Trigonal Mg2Ga2Te2Se3 from first principles

This crystal was modelled from Mg2Ga2S2Se3 (P-3m1; itself a constructed crystal) by replacing S by Te.

How was it computed?
We optimised the atoms and lattice with plane-wave r2SCAN+D3(BJ) in VASP, keeping the symmetry. For comparison we relaxed it with rev-vdW-DF2 (VASP) and the machine-learned potential SevenNet-l3i5+D3(BJ).

Computing times, on virtual CPUs of a shared Intel Xeon server
Method | k-points | One run
r2SCAN+D3(BJ) (VASP) | 7×7×2 | not given
r2SCAN+D3(BJ) (GPAW) | 7×7×2 | 3.3 min on 4 CPUs
rev-vdW-DF2 (VASP) | 7×7×2 | not given
r2SCAN+rVV10 (VASP) | 7×7×2 | not given
SevenNet-l3i5+D3(BJ) | n/a | under 1 s on 1 CPU
One run is the wall time to compute the 9-atom cell from scratch, at fixed geometry with those k-points, plus any analysis of its bands, orbitals and charges, which differs between methods.

Where are the atoms?
The crystal is trigonal (P-3m1). Its primitive cell in fractional coordinates:
a, b, c = 3.986, 3.986, 16.581 Å; α, β, γ = 90°, 90°, 120°
Mg 0.3333 0.6667 0.0935
Mg 0.6667 0.3333 0.9065
Te 0.3333 0.6667 0.8101
Te 0.6667 0.3333 0.1899
Ga 0.3333 0.6667 0.6586
Ga 0.6667 0.3333 0.3414
Se 0 0 0
Se 0.3333 0.6667 0.4036
Se 0.6667 0.3333 0.5964

What is known of its stability?
At 0 K, rev-vdW-DF2 finds no imaginary vibration at the zone centre, though SevenNet-l3i5+D3(BJ) finds a vibration that is very soft or unstable.

What does the calculation predict?
Property | r2SCAN+D3(BJ) | rev-vdW-DF2 | SevenNet-l3i5+D3(BJ)
Formation energy (eV/atom) | −0.803 | −0.671 | −0.678
Volume per atom (Å³) | 25.35 | 25.99 | 24.91
Bulk modulus (GPa) | 39 | 33 | 34
Shear modulus (GPa) | 13 | 15 | 11
Highest TO phonon at Γ (cm⁻¹) | n/a | 295 | 265

It has no band gap in r2SCAN+D3(BJ). In GPAW, r2SCAN+D3(BJ) gives a shear modulus of 19 GPa. The hybrid HSE06+D3(BJ) in the program VASP has no result, as it failed a test of convergence.